Relaxed point defects in SnCaBa2Te4 (P2/m)

Each is one defect in a periodic cell, named by the atoms that it adds and removes. Nearby atoms may have rearranged, and its site needn't be the most stable one. Unless it was free, the lattice is the bulk crystal's, which may come from another functional.

One interstitial H atom (Ba12Ca6HSn6Te24, charge +1), loosely relaxed in r2SCAN:
49
Lattice="-5.5175 0 -7.7888 11.0062 0 -7.7603 0 -14.2538 0" pbc="T T T"
Ba 4.149 -11.854 -11.693
Ba 4.152 -7.104 -11.692
Ba 4.143 -2.369 -11.688
Ba 0.021 -9.474 -11.645
Te -2.703 -4.72 -9.564
Te 1.237 -2.562 -9.59
Te -2.741 -14.231 -9.526
Te 5.517 -14.221 -9.516
Te 1.379 -11.862 -9.539
Te 9.635 -11.855 -9.509
Te -2.727 -9.472 -9.533
Te 5.509 -9.482 -9.531
Te 1.367 -7.078 -9.549
Te 9.639 -7.121 -9.514
Te 5.51 -4.733 -9.508
Te 9.634 -2.355 -9.52
H 2.083 -1.172 -8.947
Sn 2.675 -9.438 -7.887
Ca -1.372 -11.85 -7.787
Ca 6.927 -11.851 -7.801
Sn -5.484 -9.472 -7.783
Ca -1.379 -7.088 -7.783
Ca 6.914 -7.127 -7.806
Ca 6.905 -2.342 -7.794
Sn 2.825 -4.851 -7.706
Ca -1.464 -2.364 -7.735
Sn 2.898 -13.978 -7.599
Te 0.059 -14.222 -6.076
Te -4.099 -11.845 -6.054
Te 0.01 -9.475 -6.062
Te 4.129 -7.163 -6.075
Te -4.107 -7.084 -6.059
Te 4.125 -2.296 -6.074
Te 8.243 -14.238 -6.014
Te 4.148 -11.828 -6.028
Te 8.248 -9.484 -6.029
Te 0.008 -4.732 -6.037
Te 8.266 -4.731 -6.049
Te -4.132 -2.34 -6.021
Ba 5.458 -4.801 -4.053
Ba -2.723 -14.218 -3.902
Ba 5.501 -14.23 -3.892
Ba 1.36 -11.843 -3.858
Ba -2.742 -9.473 -3.914
Ba 1.368 -7.11 -3.88
Ba -2.737 -4.734 -3.89
Ba 1.379 -2.348 -3.89
Sn 0.009 -14.216 -0.012
Sn 0.008 -4.742 -0.024

One interstitial H atom (Ba12Ca6HSn6Te24, charge -1), loosely relaxed in r2SCAN:
49
Lattice="-5.5175 0 -7.7888 11.0062 0 -7.7603 0 -14.2538 0" pbc="T T T"
Sn 5.525 -4.767 -14.823
H 5.524 -4.768 -12.812
Ba 4.222 -7.013 -11.769
Ba 4.22 -2.493 -11.773
Ba 4.15 -11.876 -11.722
Ba 0.035 -9.49 -11.702
Ba 8.147 -4.751 -11.667
Ba 0.038 -0.013 -11.697
Te -2.694 -14.245 -9.58
Te 1.386 -11.885 -9.567
Te -2.702 -9.509 -9.58
Te 5.501 -9.5 -9.578
Te 1.456 -7.133 -9.583
Te 1.453 -2.389 -9.578
Te 5.5 -0.002 -9.583
Te 9.662 -11.89 -9.536
Te 9.567 -7.173 -9.546
Te -2.685 -4.759 -9.519
Te 9.552 -2.338 -9.55
Te 5.461 -4.756 -9.423
Ca -1.353 -11.877 -7.806
Ca 6.901 -11.879 -7.815
Sn 2.774 -9.495 -7.806
Ca 6.859 -7.168 -7.811
Ca -1.284 -7.124 -7.845
Sn 2.767 -4.755 -7.755
Ca -1.293 -2.387 -7.843
Ca 6.859 -2.334 -7.816
Sn 2.779 -0.023 -7.806
Te -4.103 -11.867 -6.096
Te 4.195 -11.876 -6.058
Te 0.046 -9.504 -6.06
Te 8.286 -9.486 -6.061
Te -3.957 -7.313 -6.107
Te 8.038 -4.749 -6.074
Te -3.981 -2.193 -6.123
Te 0.041 -0.006 -6.058
Te 8.282 -0.01 -6.059
Te 4.112 -7.141 -6.018
Te -0.04 -4.754 -6.015
Te 4.112 -2.344 -6.019
Ba -2.714 -14.21 -3.911
Ba 1.432 -11.882 -3.927
Ba -2.706 -9.559 -3.896
Ba 5.464 -4.752 -3.863
Ba 1.348 -7.091 -3.825
Ba 1.344 -2.418 -3.816
Sn 0.009 -9.473 -0.088
Sn 0.008 -0.019 -0.085

One interstitial H atom (Ba12Ca6HSn6Te24, atomic moments summing to 0.6 μB), loosely relaxed in r2SCAN:
49
Lattice="-5.5175 0 -7.7888 11.0062 0 -7.7603 0 -14.2538 0" pbc="T T T"
Ba 4.154 -11.834 -11.672
Ba 4.14 -7.078 -11.653
Ba 0.031 -9.447 -11.638
Ba 8.233 -4.728 -11.64
Ba 4.052 -2.33 -11.55
Ba 0.043 -0.02 -11.602
Te -2.785 -4.758 -9.552
Te 1.127 -2.749 -9.589
Te 5.595 -14.167 -9.504
Te 9.663 -11.866 -9.524
Te 1.39 -11.813 -9.53
Te -2.742 -9.499 -9.533
Te 5.53 -9.471 -9.51
Te 1.373 -7.11 -9.514
Te 9.619 -7.118 -9.506
Te 5.503 -4.719 -9.481
Te 9.635 -2.361 -9.522
Te -2.75 -0.001 -9.528
H 2.273 -0.819 -9.313
Sn -5.508 -14.243 -7.784
Sn 2.905 -14.02 -7.831
Ca -1.369 -11.873 -7.794
Sn -5.49 -9.481 -7.79
Sn 2.765 -9.482 -7.778
Ca -1.388 -7.116 -7.787
Ca 6.899 -7.109 -7.772
Sn 2.705 -4.783 -7.78
Ca -1.468 -2.404 -7.759
Ca 6.905 -2.335 -7.758
Ca 6.945 -11.818 -7.746
Te -4.106 -11.846 -6.054
Te -0.004 -9.503 -6.052
Te 4.11 -7.194 -6.067
Te 4.129 -2.279 -6.093
Te 0.029 -0.003 -6.112
Te 8.276 -14.231 -5.993
Te 8.29 -9.451 -6.011
Te -4.118 -7.096 -6.041
Te -0.038 -4.757 -6.017
Te 8.26 -4.714 -6.019
Te -4.19 -2.349 -5.993
Te 4.26 -11.783 -5.938
Ba 5.413 -4.826 -4.058
Ba -2.71 -14.231 -3.929
Ba 1.415 -11.884 -3.921
Ba -2.74 -9.486 -3.901
Ba 1.354 -7.14 -3.886
Ba 1.391 -2.356 -3.928
Sn 0.001 -4.738 -0.017
